Relaxed structures: Y2Sc2In2O

The amount of W in Y2Sc2In2O was varied, by putting it in place of one Sc atom in cells of 35 and 14 atoms. In each cell the atoms and the lattice relaxed.

Y2Sc2In2O (I4/mmm), relaxed in PBEsol (VASP):
{"group": "I4/mmm", "cell": {"a": 4.39, "c": 15.759}, "sites": [["In", "4e", 0, 0, 0.3666], ["O", "2a", 0, 0, 0], ["Sc", "4c", 0, 0.5, 0], ["Y", "4e", 0, 0, 0.1642]]}

W substituting for Sc in Y2Sc2In2O (I4/mmm), 10% W, relaxed in r2SCAN (VASP):
{"group": "C2/m", "cell": {"a": 13.885, "b": 15.996, "c": 9.833, "beta": 134.6}, "sites": [["In", "4g", 0, 0.1331, 0], ["In", "8j", 0.1022, 0.3664, 0.4014], ["In", "8j", 0.1991, 0.1342, 0.7986], ["O", "2b", 0, 0.5, 0], ["O", "4i", 0.0998, 0, 0.3976], ["O", "4i", 0.1988, 0.5, 0.7992], ["Sc", "2d", 0, 0.5, 0.5], ["Sc", "4i", 0.0916, 0.5, 0.8906], ["Sc", "4i", 0.1035, 0, 0.8899], ["Sc", "4i", 0.1967, 0, 0.2964], ["Sc", "4i", 0.2116, 0.5, 0.3012], ["W", "2c", 0, 0, 0.5], ["Y", "4g", 0, 0.3361, 0], ["Y", "8j", 0.0968, 0.1628, 0.4012], ["Y", "8j", 0.1992, 0.3371, 0.7992]]}

W substituting for Sc in Y2Sc2In2O (I4/mmm), 10% W, relaxed in PBEsol (VASP):
{"group": "C2/m", "cell": {"a": 13.729, "b": 15.759, "c": 9.725, "beta": 134.51}, "sites": [["In", "4h", 0, 0.3671, 0.5], ["In", "8j", 0.1023, 0.1336, 0.9012], ["In", "8j", 0.1994, 0.3661, 0.2991], ["O", "2c", 0, 0, 0.5], ["O", "4i", 0.0989, 0.5, 0.8989], ["O", "4i", 0.1993, 0, 0.2988], ["Sc", "2a", 0, 0, 0], ["Sc", "4i", 0.0926, 0, 0.3912], ["Sc", "4i", 0.1039, 0.5, 0.3933], ["Sc", "4i", 0.197, 0.5, 0.7982], ["Sc", "4i", 0.2089, 0, 0.7993], ["W", "2b", 0, 0.5, 0], ["Y", "4h", 0, 0.1644, 0.5], ["Y", "8j", 0.0964, 0.3371, 0.9015], ["Y", "8j", 0.1991, 0.1635, 0.2989]]}

W substituting for Sc in Y2Sc2In2O (I4/mmm), 25% W, relaxed in r2SCAN (VASP):
{"group": "C2/m", "cell": {"a": 6.197, "b": 15.876, "c": 6.195, "beta": 91.14}, "sites": [["In", "8j", 0.2492, 0.1332, 0.7514], ["O", "4i", 0.2466, 0.5, 0.7466], ["Sc", "2b", 0, 0.5, 0], ["Sc", "2c", 0, 0, 0.5], ["Sc", "2d", 0, 0.5, 0.5], ["W", "2a", 0, 0, 0], ["Y", "8j", 0.2418, 0.1612, 0.2427]]}

W substituting for Sc in Y2Sc2In2O (I4/mmm), 25% W, relaxed in PBEsol (VASP):
{"group": "C2/m", "cell": {"a": 6.127, "b": 15.696, "c": 6.126, "beta": 91.48}, "sites": [["In", "8j", 0.249, 0.1331, 0.7521], ["O", "4i", 0.2488, 0.5, 0.7485], ["Sc", "2b", 0, 0.5, 0], ["Sc", "2c", 0, 0, 0.5], ["Sc", "2d", 0, 0.5, 0.5], ["W", "2a", 0, 0, 0], ["Y", "8j", 0.2429, 0.1622, 0.2443]]}
